Relaxed structures from a DFT study of these cases:
- SiH4 adsorbed on methylated amorphous SiO2 (a model of SiOCH), with 2.8 Si-CH3 and 1.4 OH per nm²
- the reaction O-H* + SiH4 → O-SiH3* + H2 on methylated amorphous SiO2 (a model of SiOCH), with 2.8 Si-CH3 and 1.4 OH per nm²

They can include metastable forms and reference structures, such as a clean host or a free molecule. Learned potentials proposed many of the starting structures, and made any amorphous part.

A slab (C4H22O56Si30), relaxed in r2SCAN+rVV10 with the first 34 atoms held:
112
Lattice="12.0481 0 0 -0.1842 12.0409 0 0 0 27.5" pbc="T T F"
H 6.495 8.504 6
H 1.397 2.37 6.221
H 5.891 4.253 6.189
H 11.44 11.547 6.236
O 0.269 11.59 6.618
O 0.771 2.226 6.933
O 8.161 3.645 7.092
H 10.634 4.226 7.212
Si 6.606 3.958 7.436
Si 6.571 8.685 7.449
Si 0.771 0.764 7.654
O 7.192 10.182 7.744
H 2.94 4.14 7.884
Si 9.444 3.98 8.027
O 5.941 2.668 8.148
O 7.549 7.546 8.092
O 5.076 8.57 8.086
O 2.237 0.405 8.21
O 6.488 5.182 8.481
O 9.145 0.083 8.704
O 11.695 0.874 8.784
O 9.067 5.368 8.81
O 3.884 10.753 8.875
O 9.703 2.679 8.951
Si 7.654 6.183 8.968
Si 7.948 10.878 9
Si 3.326 0.06 9.346
Si 10.2 1.178 9.301
Si 4.285 9.267 9.312
O 8.806 9.659 9.647
O 2.968 8.441 9.835
O 6.863 11.426 10.101
O 5.329 9.28 10.562
O 2.308 11.819 10.685
Si 3.014 4.297 9.331
O 3.006 5.892 9.468
O 4.472 1.165 9.662
Si 5.366 2.516 9.669
O 4.384 3.747 9.989
O 1.803 3.592 10.152
O 7.309 6.465 10.516
Si 2.849 7.023 10.58
O 6.537 2.629 10.806
O 10.325 1.087 10.904
Si 9.203 9.485 11.214
O 1.407 6.791 11.29
O 11.73 3.256 11.545
O 10.678 10.037 11.488
O 4.138 7.029 11.578
Si 1.302 3.312 11.669
O 9.022 7.971 11.719
Si 7.09 11.469 11.715
Si 10.466 2.333 11.927
O 9.04 3.156 11.87
Si 4.972 8.398 11.917
Si 7.577 2.415 12.034
Si 7.678 7.092 11.951
Si 2.01 0.291 12.135
O 7.931 0.849 12.061
O 8.176 10.354 12.097
O 1.97 1.926 12.221
O 0.318 11.836 12.344
O 6.412 7.964 12.516
O 1.686 4.573 12.644
O 5.861 11.269 12.743
Si 1.155 6.12 12.753
Si 11.435 10.61 12.795
O 3.982 9.241 12.87
O 8.007 5.963 13.032
O 0.27 9.357 13.298
O 2.747 11.607 13.252
O 10.756 1.819 13.419
O 11.696 6.122 13.358
O 7.065 2.765 13.533
H 9.212 3.89 13.743
O 1.928 7.167 13.742
O 10.408 11.248 13.898
Si 3.357 10.272 13.958
Si 1.134 8.474 14.351
Si 5.959 11.253 14.41
Si 10.297 0.706 14.501
O 9.163 4.277 14.627
Si 8.499 5.772 14.575
H 7.051 9.124 14.72
H 8.273 10.386 14.716
O 8.752 1.007 14.826
O 6.204 0.738 14.923
Si 7.359 1.871 14.904
Si 11.299 6.478 14.938
O 2.27 9.488 14.881
O 9.708 6.806 14.958
O 4.529 10.712 14.952
C 7.27 10.14 15.052
H 6.225 5.465 15.424
O 0.061 7.848 15.386
H 1.252 11.96 15.601
C 7.094 6.054 15.721
H 6.811 7.108 15.689
H 11.413 4.164 15.757
O 11.141 0.896 15.855
H 0.871 5.05 16.064
C 11.829 5.123 16.062
H 7.247 10.156 16.145
Si 0.618 0.813 16.452
H 1.217 2.167 16.465
C 7.223 2.774 16.493
H 6.305 3.359 16.541
H 8.073 3.421 16.69
H 7.345 5.811 16.754
H 11.514 5.328 17.088
H 7.17 2.015 17.277
H 0.553 0.28 17.83

A slab (C4H22O56Si30), relaxed in r2SCAN+rVV10 with the first 34 atoms held:
112
Lattice="12.0481 0 0 -0.1842 12.0409 0 0 0 27.5" pbc="T T F"
H 6.495 8.504 6
H 1.397 2.37 6.221
H 5.891 4.253 6.189
H 11.44 11.547 6.236
O 0.269 11.59 6.618
O 0.771 2.226 6.933
O 8.161 3.645 7.092
H 10.634 4.226 7.212
Si 6.606 3.958 7.436
Si 6.571 8.685 7.449
Si 0.771 0.764 7.654
O 7.192 10.182 7.744
H 2.94 4.14 7.884
Si 9.444 3.98 8.027
O 5.941 2.668 8.148
O 7.549 7.546 8.092
O 5.076 8.57 8.086
O 2.237 0.405 8.21
O 6.488 5.182 8.481
O 9.145 0.083 8.704
O 11.695 0.874 8.784
O 9.067 5.368 8.81
O 3.884 10.753 8.875
O 9.703 2.679 8.951
Si 7.654 6.183 8.968
Si 7.948 10.878 9
Si 3.326 0.06 9.346
Si 10.2 1.178 9.301
Si 4.285 9.267 9.312
O 8.806 9.659 9.647
O 2.968 8.441 9.835
O 6.863 11.426 10.101
O 5.329 9.28 10.562
O 2.308 11.819 10.685
Si 3.016 4.299 9.33
O 3.014 5.894 9.469
O 4.473 1.164 9.662
Si 5.366 2.514 9.67
O 4.384 3.745 9.99
O 1.802 3.599 10.149
O 7.308 6.464 10.516
Si 2.85 7.024 10.581
O 6.534 2.624 10.812
O 10.327 1.088 10.903
Si 9.203 9.482 11.213
O 1.407 6.79 11.29
O 11.728 3.264 11.54
O 10.681 10.032 11.481
O 4.135 7.034 11.585
Si 1.3 3.316 11.665
O 9.021 7.969 11.719
Si 7.094 11.468 11.715
Si 10.465 2.339 11.92
O 9.038 3.16 11.862
Si 4.969 8.402 11.919
Si 7.579 2.412 12.036
Si 7.675 7.093 11.952
Si 2.008 0.294 12.133
O 7.939 0.847 12.061
O 8.177 10.352 12.096
O 1.967 1.928 12.21
O 0.317 11.834 12.346
O 6.41 7.967 12.516
O 1.689 4.574 12.643
O 5.865 11.272 12.745
Si 1.158 6.12 12.754
Si 11.434 10.605 12.789
O 3.98 9.252 12.869
O 8.002 5.966 13.037
O 0.27 9.354 13.295
O 2.738 11.618 13.262
O 10.753 1.822 13.41
O 11.699 6.121 13.36
O 7.081 2.756 13.541
H 9.205 3.892 13.739
O 1.932 7.171 13.739
O 10.401 11.243 13.885
Si 3.355 10.28 13.959
Si 1.136 8.475 14.351
Si 5.964 11.25 14.411
Si 10.314 0.703 14.492
O 9.166 4.279 14.623
Si 8.502 5.774 14.577
H 7.046 9.114 14.714
H 8.273 10.373 14.714
O 8.775 1.002 14.849
O 6.223 0.731 14.932
Si 7.379 1.864 14.914
Si 11.303 6.476 14.94
O 2.269 9.493 14.88
O 9.713 6.806 14.959
C 7.269 10.128 15.049
O 4.529 10.719 14.951
H 1.415 1.999 15.331
H 6.225 5.486 15.434
O 0.066 7.845 15.388
C 7.105 6.057 15.734
H 6.839 7.116 15.722
O 11.208 0.89 15.815
H 11.376 4.171 15.779
H 0.87 5.014 16.035
C 11.831 5.119 16.064
H 7.247 10.141 16.142
Si 0.725 1.081 16.27
H 1.225 11.807 16.265
C 7.242 2.774 16.498
H 6.342 3.388 16.531
H 8.109 3.395 16.704
H 7.361 5.793 16.76
H 11.551 5.345 17.096
H 7.154 2.021 17.285
H 0.736 1.653 17.634
